Relaxed structures: R-3m KBiS2(10-14) on P63/mmc MoSe2(0001)

3 cells of KBiS2(10-14) on 11 of MoSe2(0001), with [20-2-1] along [5-4-10]; the film is strained by +1.5% and −4.6% in the plane and +0.6% along its normal. The learned potential PET-MAD placed the film on the substrate, for up to three pairs of terminations. DFT then relaxed up to 6 Å on each side of the interface, with the rest of the substrate held and the rest of the film rigid, and the same atoms of each slab alone.

The interface (21 Bi, 21 K, 44 Mo, 42 S and 88 Se atoms), relaxed in r2SCAN+rVV10:
216
Lattice="-1.655 8.5995 0 -11.5849 -2.8665 0 0 0 60.48" pbc="T T F"
Se -9.925 -1.911 7.935
Se -11.58 0.955 7.935
Se -8.27 0.955 7.935
Se -4.96 0.955 7.935
Se -1.65 0.955 7.935
Se -9.925 3.822 7.935
Se -6.615 3.822 7.935
Se -3.305 3.822 7.935
Se -8.27 6.688 7.935
Se -4.96 6.688 7.935
Se -1.65 6.688 7.935
Mo -11.582 -0.956 9.59
Mo -8.272 -0.956 9.59
Mo -4.962 -0.956 9.59
Mo -9.927 1.91 9.59
Mo -6.617 1.91 9.59
Mo -3.307 1.91 9.59
Mo -11.582 4.777 9.59
Mo -8.272 4.777 9.59
Mo -4.962 4.777 9.59
Mo -1.652 4.777 9.59
Mo -3.307 7.643 9.59
Se -9.928 -1.912 11.239
Se -11.582 0.954 11.239
Se -8.273 0.954 11.239
Se -4.963 0.954 11.239
Se -1.653 0.954 11.239
Se -9.928 3.821 11.239
Se -6.617 3.821 11.239
Se -3.308 3.821 11.239
Se -8.273 6.687 11.239
Se -4.963 6.687 11.239
Se -1.653 6.687 11.239
Se -11.585 -0.955 14.524
Se -8.275 -0.956 14.524
Se -4.965 -0.955 14.524
Se -9.93 1.911 14.524
Se -6.62 1.911 14.524
Se -3.31 1.911 14.524
Se -11.585 4.777 14.524
Se -8.275 4.778 14.524
Se -4.965 4.777 14.524
Se -1.655 4.777 14.524
Se -3.31 7.644 14.524
Mo -9.93 -1.911 16.183
Mo -11.585 0.956 16.183
Mo -8.275 0.956 16.183
Mo -4.965 0.956 16.183
Mo -1.655 0.956 16.183
Mo -9.93 3.822 16.183
Mo -6.62 3.822 16.183
Mo -3.31 3.822 16.183
Mo -8.275 6.689 16.183
Mo -4.965 6.689 16.183
Mo -1.655 6.689 16.183
Se -11.585 -0.955 17.842
Se -8.275 -0.956 17.842
Se -4.965 -0.955 17.842
Se -9.93 1.911 17.842
Se -6.62 1.911 17.842
Se -3.31 1.911 17.842
Se -11.585 4.777 17.842
Se -8.275 4.778 17.842
Se -4.965 4.777 17.842
Se -1.655 4.777 17.842
Se -3.31 7.644 17.842
Se -9.93 -1.911 21.087
Se -11.585 0.956 21.087
Se -8.275 0.956 21.087
Se -4.965 0.956 21.087
Se -1.655 0.956 21.087
Se -9.93 3.822 21.087
Se -6.62 3.822 21.087
Se -3.31 3.822 21.087
Se -8.275 6.689 21.087
Se -4.965 6.689 21.087
Se -1.655 6.689 21.087
Mo -11.585 -0.955 22.746
Mo -8.275 -0.956 22.746
Mo -4.965 -0.955 22.746
Mo -9.93 1.911 22.746
Mo -6.62 1.911 22.746
Mo -3.31 1.911 22.746
Mo -11.585 4.777 22.746
Mo -8.275 4.778 22.746
Mo -4.965 4.777 22.746
Mo -1.655 4.777 22.746
Mo -3.31 7.644 22.746
Se -9.93 -1.911 24.405
Se -11.585 0.956 24.405
Se -8.275 0.956 24.405
Se -4.965 0.956 24.405
Se -1.655 0.956 24.405
Se -9.93 3.822 24.405
Se -6.62 3.822 24.405
Se -3.31 3.822 24.405
Se -8.275 6.689 24.405
Se -4.965 6.689 24.405
Se -1.655 6.689 24.405
Se -11.601 -0.94 27.667
Se -8.296 -0.945 27.671
Se -4.99 -0.945 27.661
Se -9.951 1.926 27.673
Se -6.647 1.92 27.661
Se -3.332 1.921 27.654
Se -11.611 4.792 27.667
Se -8.303 4.793 27.663
Se -4.987 4.793 27.656
Se -1.671 4.791 27.664
Se -3.334 7.66 27.66
Mo -9.954 -1.9 29.326
Mo -11.605 0.967 29.326
Mo -8.297 0.966 29.327
Mo -4.987 0.968 29.314
Mo -1.679 0.973 29.316
Mo -9.956 3.841 29.327
Mo -6.644 3.836 29.311
Mo -3.332 3.829 29.307
Mo -8.294 6.7 29.325
Mo -4.99 6.706 29.317
Mo -1.685 6.704 29.321
Se -11.608 -0.946 30.984
Se -8.295 -0.947 30.984
Se -4.984 -0.934 30.98
Se -9.948 1.931 30.984
Se -6.635 1.925 30.97
Se -3.336 1.921 30.975
Se -11.62 4.788 30.981
Se -8.293 4.788 30.98
Se -4.986 4.789 30.961
Se -1.687 4.789 30.974
Se -3.34 7.668 30.973
K -11.649 1.861 34.101
K -7.797 2.819 34.108
K -3.913 3.781 34.094
S -6.243 5.707 34.246
S -10.092 4.759 34.265
S -2.365 6.656 34.282
Bi -10.818 -2.529 34.392
Bi -6.954 -1.565 34.39
Bi -3.093 -0.613 34.388
S -9.318 0.019 34.484
S -5.443 0.98 34.481
S -1.591 1.924 34.482
S -10.802 -2.468 37.015
S -6.94 -1.51 37.014
S -3.082 -0.563 37.011
Bi -9.315 0.039 37.166
Bi -5.451 0.996 37.164
Bi -1.592 1.948 37.167
K -10.141 4.241 37.294
K -6.281 5.193 37.284
K -2.418 6.151 37.303
S -11.676 1.423 37.374
S -7.813 2.382 37.375
S -3.95 3.338 37.375
S -9.283 -0.112 40.113
S -5.421 0.844 40.113
S -1.56 1.799 40.113
Bi -11.64 1.347 40.268
Bi -7.779 2.302 40.268
Bi -3.917 3.258 40.268
K -12.47 5.646 40.268
K -8.608 6.601 40.268
K -4.747 7.557 40.268
S -10.138 3.761 40.425
S -6.277 4.717 40.425
S -2.415 5.672 40.425
S -11.579 1.305 43.121
S -7.717 2.26 43.121
S -3.855 3.216 43.121
K -9.249 -0.581 43.277
K -5.387 0.374 43.277
K -1.526 1.33 43.277
Bi -10.074 3.719 43.277
Bi -6.212 4.675 43.277
Bi -2.351 5.63 43.277
S -12.434 5.178 43.433
S -8.572 6.134 43.433
S -4.71 7.089 43.433
S -10.012 3.677 46.13
S -6.151 4.633 46.13
S -2.289 5.588 46.13
K -11.544 0.836 46.286
K -7.683 1.791 46.286
K -3.821 2.747 46.286
Bi -12.369 5.136 46.286
Bi -8.508 6.092 46.286
Bi -4.646 7.047 46.286
S -9.213 -1.049 46.442
S -5.351 -0.093 46.442
S -1.489 0.862 46.442
S -12.34 5.082 49.188
S -8.478 6.038 49.188
S -4.617 6.993 49.188
K -10.013 3.23 49.284
K -6.151 4.186 49.284
K -2.289 5.141 49.284
Bi -9.18 -1.174 49.41
Bi -5.318 -0.218 49.41
Bi -1.456 0.737 49.41
S -11.555 0.383 49.557
S -7.693 1.339 49.557
S -3.832 2.294 49.557
S -9.182 -1.164 52.091
S -5.32 -0.208 52.091
S -1.458 0.747 52.091
Bi -11.529 0.453 52.175
Bi -7.668 1.408 52.175
Bi -3.806 2.364 52.175
S -10.042 2.714 52.35
S -6.18 3.669 52.35
S -2.318 4.625 52.35
K -12.364 4.631 52.472
K -8.503 5.586 52.472
K -4.641 6.542 52.472

The strained slab of R-3m KBiS2(10-14) alone (21 Bi, 21 K and 42 S atoms), relaxed in r2SCAN+rVV10:
84
Lattice="-1.655 8.5995 0 -11.5849 -2.8665 0 0 0 32" pbc="T T F"
K -11.666 1.863 6.825
K -7.805 2.817 6.819
K -3.942 3.774 6.821
S -10.12 4.746 6.949
S -6.259 5.701 6.948
S -2.398 6.657 6.947
Bi -10.838 -2.544 7.139
Bi -6.977 -1.589 7.139
Bi -3.115 -0.633 7.139
S -9.331 0.017 7.207
S -5.469 0.973 7.207
S -1.607 1.928 7.207
S -10.819 -2.482 9.754
S -6.957 -1.526 9.754
S -3.096 -0.571 9.754
Bi -9.33 0.039 9.893
Bi -5.468 0.995 9.893
Bi -1.607 1.95 9.893
K -10.153 4.238 10.008
K -6.294 5.19 10.006
K -2.432 6.146 10.007
S -11.688 1.423 10.097
S -7.827 2.378 10.096
S -3.965 3.335 10.097
S -9.297 -0.095 12.846
S -5.436 0.86 12.846
S -1.574 1.816 12.846
Bi -11.655 1.364 13.002
Bi -7.793 2.319 13.002
Bi -3.931 3.275 13.002
K -12.485 5.663 13.002
K -8.623 6.618 13.002
K -4.761 7.574 13.002
S -10.153 3.778 13.158
S -6.291 4.734 13.158
S -2.429 5.689 13.158
S -11.593 1.322 15.854
S -7.731 2.277 15.854
S -3.87 3.233 15.854
K -9.263 -0.564 16.01
K -5.402 0.391 16.01
K -1.54 1.347 16.01
Bi -10.088 3.736 16.01
Bi -6.227 4.692 16.01
Bi -2.365 5.647 16.01
S -12.448 5.195 16.166
S -8.586 6.151 16.166
S -4.725 7.106 16.166
S -10.027 3.694 18.863
S -6.165 4.65 18.863
S -2.303 5.605 18.863
K -11.559 0.853 19.019
K -7.697 1.808 19.019
K -3.836 2.764 19.019
Bi -12.384 5.153 19.019
Bi -8.522 6.108 19.019
Bi -4.661 7.064 19.019
S -9.227 -1.032 19.175
S -5.365 -0.076 19.175
S -1.504 0.879 19.175
S -12.354 5.099 21.921
S -8.493 6.054 21.921
S -4.631 7.01 21.921
K -10.027 3.247 22.017
K -6.165 4.203 22.017
K -2.304 5.158 22.017
Bi -9.194 -1.157 22.143
Bi -5.332 -0.202 22.143
Bi -1.471 0.754 22.143
S -11.569 0.4 22.29
S -7.708 1.356 22.29
S -3.846 2.311 22.29
S -9.196 -1.147 24.825
S -5.334 -0.191 24.825
S -1.473 0.764 24.825
Bi -11.544 0.47 24.908
Bi -7.682 1.425 24.908
Bi -3.821 2.381 24.908
S -10.056 2.73 25.083
S -6.194 3.686 25.083
S -2.333 4.641 25.083
K -12.379 4.648 25.205
K -8.517 5.603 25.205
K -4.656 6.559 25.205
